Relaxed structures from a DFT study of CH3CH2CH3 adsorbed on Al-terminated Al3Ta(110)

They can include metastable forms and reference structures, such as a clean host or a free molecule. Learned potentials proposed many of the starting structures, and made any amorphous part.

A slab (Al66C3H8Ta18), relaxed in rev-vdW-DF2 with the first 48 atoms held:
95
Lattice="10.8783 0 0 -2.7196 12.8247 0 0 0 25" pbc="T T F"
Al 1.36 2.138 6
Al 4.079 2.138 6
Al 6.799 2.138 6
Al 9.518 2.138 6
Al -1.36 6.412 6
Al 1.36 6.412 6
Al 4.079 6.412 6
Al 6.799 6.412 6
Al -1.36 10.687 6
Al 1.36 10.687 6
Al 4.079 10.687 6
Al 6.799 10.687 6
Al 0 0 7.36
Ta 2.72 0 7.36
Al 5.439 0 7.36
Ta 8.159 0 7.36
Ta 0 4.275 7.36
Al 2.72 4.275 7.36
Ta 5.439 4.275 7.36
Al 8.159 4.275 7.36
Al 0 8.55 7.36
Ta 2.72 8.55 7.36
Al 5.439 8.55 7.36
Ta 8.159 8.55 7.36
Al 1.36 2.138 8.72
Al 4.079 2.138 8.72
Al 6.799 2.138 8.72
Al 9.518 2.138 8.72
Al -1.36 6.412 8.72
Al 1.36 6.412 8.72
Al 4.079 6.412 8.72
Al 6.799 6.412 8.72
Al -1.36 10.687 8.72
Al 1.36 10.687 8.72
Al 4.079 10.687 8.72
Al 6.799 10.687 8.72
Ta 0 0 10.079
Al 2.72 0 10.079
Ta 5.439 0 10.079
Al 8.159 0 10.079
Al 0 4.275 10.079
Ta 2.72 4.275 10.079
Al 5.439 4.275 10.079
Ta 8.159 4.275 10.079
Ta 0 8.55 10.079
Al 2.72 8.55 10.079
Ta 5.439 8.55 10.079
Al 8.159 8.55 10.079
Al 1.36 2.137 11.411
Al 4.079 2.137 11.41
Al 6.799 2.137 11.412
Al 9.519 2.137 11.413
Al -1.36 6.412 11.412
Al 1.36 6.412 11.413
Al 4.079 6.413 11.408
Al 6.799 6.412 11.413
Al -1.359 10.687 11.413
Al 1.36 10.687 11.412
Al 4.08 10.687 11.413
Al 6.799 10.688 11.412
Ta 2.72 0 12.789
Ta 8.159 0 12.79
Ta 0 4.275 12.789
Ta 5.439 4.276 12.788
Ta 2.72 8.55 12.79
Ta 8.159 8.55 12.79
Al 0 0 13.004
Al 5.44 0 13.005
Al 2.72 4.275 13.003
Al 8.159 4.275 13.004
Al 0 8.55 13.004
Al 5.44 8.551 13.005
Al 1.36 2.138 14.049
Al 4.08 2.138 14.046
Al 4.079 6.412 14.043
Al 6.799 6.411 14.049
Al 6.799 2.139 14.051
Al 9.518 2.138 14.052
Al -1.36 6.412 14.052
Al 1.36 6.412 14.051
Al -1.359 10.688 14.05
Al 1.36 10.688 14.051
Al 4.08 10.687 14.051
Al 6.799 10.688 14.051
H 2.79 4.295 16.245
H 4.954 5.249 17.131
H 4.491 2.685 17.19
C 3.013 4.28 17.329
H 3.607 6.388 17.369
H 2.832 2.101 17.471
C 3.546 2.902 17.718
C 3.998 5.4 17.659
H 2.051 4.465 17.837
H 4.218 5.432 18.738
H 3.755 2.847 18.797

A slab (Al66C3H8Ta18), relaxed in rev-vdW-DF2 with the first 48 atoms held:
95
Lattice="10.8783 0 0 -2.7196 12.8247 0 0 0 25" pbc="T T F"
Al 1.36 2.138 6
Al 4.079 2.138 6
Al 6.799 2.138 6
Al 9.518 2.138 6
Al -1.36 6.412 6
Al 1.36 6.412 6
Al 4.079 6.412 6
Al 6.799 6.412 6
Al -1.36 10.687 6
Al 1.36 10.687 6
Al 4.079 10.687 6
Al 6.799 10.687 6
Al 0 0 7.36
Ta 2.72 0 7.36
Al 5.439 0 7.36
Ta 8.159 0 7.36
Ta 0 4.275 7.36
Al 2.72 4.275 7.36
Ta 5.439 4.275 7.36
Al 8.159 4.275 7.36
Al 0 8.55 7.36
Ta 2.72 8.55 7.36
Al 5.439 8.55 7.36
Ta 8.159 8.55 7.36
Al 1.36 2.138 8.72
Al 4.079 2.138 8.72
Al 6.799 2.138 8.72
Al 9.518 2.138 8.72
Al -1.36 6.412 8.72
Al 1.36 6.412 8.72
Al 4.079 6.412 8.72
Al 6.799 6.412 8.72
Al -1.36 10.687 8.72
Al 1.36 10.687 8.72
Al 4.079 10.687 8.72
Al 6.799 10.687 8.72
Ta 0 0 10.079
Al 2.72 0 10.079
Ta 5.439 0 10.079
Al 8.159 0 10.079
Al 0 4.275 10.079
Ta 2.72 4.275 10.079
Al 5.439 4.275 10.079
Ta 8.159 4.275 10.079
Ta 0 8.55 10.079
Al 2.72 8.55 10.079
Ta 5.439 8.55 10.079
Al 8.159 8.55 10.079
Al 1.36 2.137 11.412
Al 4.08 2.138 11.414
Al 6.799 2.138 11.408
Al 9.519 2.138 11.412
Al -1.359 6.412 11.412
Al 1.36 6.412 11.413
Al 4.08 6.412 11.412
Al 6.799 6.412 11.413
Al -1.36 10.687 11.413
Al 1.36 10.687 11.412
Al 4.079 10.687 11.41
Al 6.799 10.687 11.412
Ta 2.72 0 12.79
Ta 8.159 0.001 12.787
Ta 0.001 4.275 12.79
Ta 5.44 4.275 12.79
Ta 8.159 8.55 12.79
Ta 2.72 8.55 12.789
Al 0 0 13.004
Al 5.44 0 13.003
Al 2.72 4.274 13.004
Al 8.16 4.276 13.005
Al 5.44 8.55 13.005
Al 0 8.55 13.004
Al 6.8 2.137 14.043
Al 9.519 2.136 14.049
Al 1.361 10.688 14.05
Al 4.08 10.687 14.045
Al 1.36 2.137 14.052
Al 4.081 2.137 14.052
Al -1.359 6.413 14.051
Al 1.361 6.413 14.05
Al 4.08 6.413 14.051
Al 6.8 6.413 14.051
Al -1.36 10.688 14.052
Al 6.799 10.689 14.051
H 5.684 0.021 16.257
H 7.95 0.731 17.113
H 4.486 11.06 17.196
C 3.197 12.811 17.339
H 6.742 2.014 17.364
H 2.775 10.666 17.491
C 7.024 0.989 17.653
C 3.575 11.384 17.729
H 4.987 0.28 17.856
H 7.257 0.999 18.729
H 3.785 11.309 18.808

A slab (Al66C3H8Ta18), relaxed in rev-vdW-DF2 with the first 48 atoms held:
95
Lattice="10.8783 0 0 -2.7196 12.8247 0 0 0 25" pbc="T T F"
Al 1.36 2.138 6
Al 4.079 2.138 6
Al 6.799 2.138 6
Al 9.518 2.138 6
Al -1.36 6.412 6
Al 1.36 6.412 6
Al 4.079 6.412 6
Al 6.799 6.412 6
Al -1.36 10.687 6
Al 1.36 10.687 6
Al 4.079 10.687 6
Al 6.799 10.687 6
Al 0 0 7.36
Ta 2.72 0 7.36
Al 5.439 0 7.36
Ta 8.159 0 7.36
Ta 0 4.275 7.36
Al 2.72 4.275 7.36
Ta 5.439 4.275 7.36
Al 8.159 4.275 7.36
Al 0 8.55 7.36
Ta 2.72 8.55 7.36
Al 5.439 8.55 7.36
Ta 8.159 8.55 7.36
Al 1.36 2.138 8.72
Al 4.079 2.138 8.72
Al 6.799 2.138 8.72
Al 9.518 2.138 8.72
Al -1.36 6.412 8.72
Al 1.36 6.412 8.72
Al 4.079 6.412 8.72
Al 6.799 6.412 8.72
Al -1.36 10.687 8.72
Al 1.36 10.687 8.72
Al 4.079 10.687 8.72
Al 6.799 10.687 8.72
Ta 0 0 10.079
Al 2.72 0 10.079
Ta 5.439 0 10.079
Al 8.159 0 10.079
Al 0 4.275 10.079
Ta 2.72 4.275 10.079
Al 5.439 4.275 10.079
Ta 8.159 4.275 10.079
Ta 0 8.55 10.079
Al 2.72 8.55 10.079
Ta 5.439 8.55 10.079
Al 8.159 8.55 10.079
Al 1.359 2.138 11.412
Al 4.079 2.138 11.412
Al 6.799 2.138 11.409
Al 9.518 2.138 11.413
Al -1.36 6.412 11.412
Al 1.36 6.412 11.413
Al 4.079 6.412 11.412
Al 6.799 6.412 11.413
Al -1.36 10.687 11.413
Al 1.359 10.687 11.411
Al 4.079 10.687 11.411
Al 6.799 10.687 11.412
Ta 2.719 0 12.788
Ta 8.158 0 12.789
Ta 0 4.275 12.79
Ta 5.439 4.274 12.79
Ta 8.159 8.55 12.79
Ta 2.719 8.55 12.79
Al 0 0 13.004
Al 5.438 0 13.003
Al 2.719 4.275 13.003
Al 8.159 4.276 13.005
Al 5.439 8.549 13.005
Al 0 8.55 13.004
Al 4.078 2.138 14.048
Al 6.798 2.138 14.045
Al 1.359 10.688 14.049
Al 4.079 10.688 14.046
Al 1.359 2.137 14.052
Al 9.518 2.136 14.051
Al -1.36 6.413 14.051
Al 1.36 6.413 14.05
Al 4.079 6.412 14.051
Al 6.799 6.412 14.051
Al -1.36 10.688 14.052
Al 6.798 10.688 14.051
H 5.322 0.051 16.232
H 7.284 1.322 17.188
H 4.513 11.543 17.206
C 5.518 0.056 17.321
H 5.766 2.23 17.4
H 2.961 10.699 17.434
C 6.302 1.313 17.69
C 3.533 11.599 17.709
H 4.526 0.079 17.804
H 6.487 1.362 18.775
H 3.717 11.56 18.795

A slab (Al66C3H8Ta18), relaxed in rev-vdW-DF2 with the first 48 atoms held:
95
Lattice="10.8783 0 0 -2.7196 12.8247 0 0 0 25" pbc="T T F"
Al 1.36 2.138 6
Al 4.079 2.138 6
Al 6.799 2.138 6
Al 9.518 2.138 6
Al -1.36 6.412 6
Al 1.36 6.412 6
Al 4.079 6.412 6
Al 6.799 6.412 6
Al -1.36 10.687 6
Al 1.36 10.687 6
Al 4.079 10.687 6
Al 6.799 10.687 6
Al 0 0 7.36
Ta 2.72 0 7.36
Al 5.439 0 7.36
Ta 8.159 0 7.36
Ta 0 4.275 7.36
Al 2.72 4.275 7.36
Ta 5.439 4.275 7.36
Al 8.159 4.275 7.36
Al 0 8.55 7.36
Ta 2.72 8.55 7.36
Al 5.439 8.55 7.36
Ta 8.159 8.55 7.36
Al 1.36 2.138 8.72
Al 4.079 2.138 8.72
Al 6.799 2.138 8.72
Al 9.518 2.138 8.72
Al -1.36 6.412 8.72
Al 1.36 6.412 8.72
Al 4.079 6.412 8.72
Al 6.799 6.412 8.72
Al -1.36 10.687 8.72
Al 1.36 10.687 8.72
Al 4.079 10.687 8.72
Al 6.799 10.687 8.72
Ta 0 0 10.079
Al 2.72 0 10.079
Ta 5.439 0 10.079
Al 8.159 0 10.079
Al 0 4.275 10.079
Ta 2.72 4.275 10.079
Al 5.439 4.275 10.079
Ta 8.159 4.275 10.079
Ta 0 8.55 10.079
Al 2.72 8.55 10.079
Ta 5.439 8.55 10.079
Al 8.159 8.55 10.079
Al 1.36 2.138 11.409
Al 4.079 2.138 11.413
Al 6.799 2.137 11.412
Al 9.518 2.138 11.411
Al -1.36 6.412 11.412
Al 1.36 6.412 11.413
Al 4.079 6.412 11.412
Al 6.799 6.412 11.413
Al -1.36 10.687 11.412
Al 1.36 10.687 11.412
Al 4.079 10.687 11.414
Al 6.799 10.687 11.411
Ta 2.72 0 12.787
Ta 8.159 0 12.787
Ta 0 4.275 12.79
Ta 5.439 4.275 12.79
Ta 2.72 8.55 12.79
Ta 8.159 8.55 12.79
Al 0 -0.001 13
Al 5.439 0 13.004
Al 2.72 4.275 13.005
Al 8.159 4.275 13.005
Al 0 8.55 13.004
Al 5.439 8.55 13.004
Al 1.36 2.136 14.046
Al 9.519 2.136 14.047
Al -1.36 10.688 14.049
Al 6.799 10.688 14.05
Al 4.079 2.136 14.051
Al 6.799 2.136 14.051
Al -1.36 6.412 14.051
Al 1.36 6.412 14.051
Al 4.08 6.412 14.05
Al 6.799 6.412 14.051
Al 1.36 10.689 14.052
Al 4.08 10.689 14.052
H -2.683 12.775 16.146
C 0.039 0.081 17.245
H 1.319 1.844 17.231
H 9.601 1.818 17.237
H 2.213 0.309 17.316
H 8.739 0.266 17.328
C 1.305 0.826 17.659
C 9.639 0.801 17.666
H 8.209 11.888 17.671
H 1.364 0.932 18.754
H 9.583 0.907 18.761

A slab (Al66C3H8Ta18), relaxed in rev-vdW-DF2 with the first 48 atoms held:
95
Lattice="10.8783 0 0 -2.7196 12.8247 0 0 0 25" pbc="T T F"
Al 1.36 2.138 6
Al 4.079 2.138 6
Al 6.799 2.138 6
Al 9.518 2.138 6
Al -1.36 6.412 6
Al 1.36 6.412 6
Al 4.079 6.412 6
Al 6.799 6.412 6
Al -1.36 10.687 6
Al 1.36 10.687 6
Al 4.079 10.687 6
Al 6.799 10.687 6
Al 0 0 7.36
Ta 2.72 0 7.36
Al 5.439 0 7.36
Ta 8.159 0 7.36
Ta 0 4.275 7.36
Al 2.72 4.275 7.36
Ta 5.439 4.275 7.36
Al 8.159 4.275 7.36
Al 0 8.55 7.36
Ta 2.72 8.55 7.36
Al 5.439 8.55 7.36
Ta 8.159 8.55 7.36
Al 1.36 2.138 8.72
Al 4.079 2.138 8.72
Al 6.799 2.138 8.72
Al 9.518 2.138 8.72
Al -1.36 6.412 8.72
Al 1.36 6.412 8.72
Al 4.079 6.412 8.72
Al 6.799 6.412 8.72
Al -1.36 10.687 8.72
Al 1.36 10.687 8.72
Al 4.079 10.687 8.72
Al 6.799 10.687 8.72
Ta 0 0 10.079
Al 2.72 0 10.079
Ta 5.439 0 10.079
Al 8.159 0 10.079
Al 0 4.275 10.079
Ta 2.72 4.275 10.079
Al 5.439 4.275 10.079
Ta 8.159 4.275 10.079
Ta 0 8.55 10.079
Al 2.72 8.55 10.079
Ta 5.439 8.55 10.079
Al 8.159 8.55 10.079
Al 1.36 2.138 11.41
Al 4.08 2.138 11.414
Al 6.799 2.138 11.412
Al 9.519 2.138 11.411
Al -1.36 6.412 11.412
Al 1.36 6.413 11.413
Al 4.079 6.412 11.412
Al 6.799 6.412 11.413
Al -1.359 10.687 11.413
Al 1.36 10.687 11.412
Al 4.079 10.687 11.413
Al 6.799 10.687 11.409
Ta 2.72 0 12.788
Ta 8.159 0 12.788
Ta 0 4.275 12.789
Ta 5.439 4.275 12.79
Ta 2.72 8.55 12.79
Ta 8.159 8.55 12.79
Al 0.001 0 13.002
Al 5.44 0 13.004
Al 2.72 4.275 13.003
Al 8.159 4.275 13.004
Al 5.439 8.55 13.005
Al 0 8.55 13.004
Al 1.361 2.138 14.046
Al 9.519 2.138 14.046
Al 6.8 10.688 14.046
Al 4.08 2.137 14.052
Al 6.8 2.136 14.052
Al -1.359 6.412 14.051
Al 1.36 6.412 14.05
Al 4.08 6.412 14.051
Al 6.799 6.412 14.051
Al -1.36 10.688 14.05
Al 1.36 10.688 14.052
Al 4.08 10.688 14.05
H 0.101 0.026 16.22
H 9.565 1.865 17.226
H 6.005 12.216 17.153
C 10.79 0.064 17.309
H 7.176 10.892 17.361
H 0.421 2.19 17.453
C 10.483 1.502 17.721
C 6.939 11.925 17.66
H -1.87 12.557 17.788
H 6.743 11.921 18.744
H 10.321 1.579 18.807
